Monoclinic Cu3AgZn2Ge2Se8 from first principles

This crystal was derived from Ag2ZnGeTe4 (I-42m; itself a constructed crystal) by replacing Te by Se, then replacing 75% of the Ag by Cu in an ordered pattern.

How was it computed?
The geometry is from r2SCAN (VASP, 500 eV cutoff) under symmetry constraints. Single-point runs followed with the hybrid HSE06 (VASP). Values from PBEsol (VASP) follow a separate relaxation.

Computing times, on virtual CPUs of a shared AMD EPYC server
Method | k-points | One run
r2SCAN (VASP) | 4×4×3 | 7.8 min on 16 CPUs
PBEsol (VASP) | 4×4×3 | 4 min on 4 CPUs
HSE06 (VASP) | 2×2×2 | 6.1 min on 16 CPUs
PBE0 (VASP) | 2×2×2 | 10 min on 16 CPUs
One run is the wall time to compute the 16-atom cell from scratch, at fixed geometry with those k-points, plus any analysis of its bands, orbitals and charges, which differs between methods.

Where are the atoms?
data_Cu3AgZn2Ge2Se8
_symmetry_space_group_name_H-M 'C2'
_symmetry_Int_Tables_number 5
_cell_length_a 7.944
_cell_length_b 11.404
_cell_length_c 7.955
_cell_angle_alpha 90
_cell_angle_beta 90.03
_cell_angle_gamma 90
loop_
_atom_site_label
_atom_site_fract_x
_atom_site_fract_y
_atom_site_fract_z
Zn1 0.2491 0.25 0.2463
Ge1 0.2491 0.7502 0.246
Cu1 0 0.0044 0.5
Cu2 0 0.4953 0
Cu3 0 0.0009 0
Ag1 0 0.4999 0.5
Se1 0.2654 0.3694 0.5061
Se2 0.2504 0.8806 0.0055
Se3 0.0061 0.1219 0.751
Se4 0.0054 0.6276 0.233

What does the calculation predict?
Band gap (eV): r2SCAN gives 0.04, HSE06 gives 0.78, PBEsol gives 0.00
Formation energy (eV/atom): r2SCAN gives −0.411, PBEsol gives −0.312
Volume per atom (Å³): r2SCAN gives 22.52, PBEsol gives 22.15

The r2SCAN gap is so narrow that the bands may be crossed or inverted. PBE0 typically makes a semiconductor's gap 0.5 eV too wide. The hybrid PBE0 in the program VASP disagrees on the band gap, giving 1.44 eV.

What is known of its stability?
At 0 K, the machine-learned potential PET-OMat-S finds no imaginary vibration at the zone centre. Its r2SCAN energy of mixing from Ag2ZnGeSe4 and Cu2ZnGeSe4 in the I-42m structure is +8 meV/atom.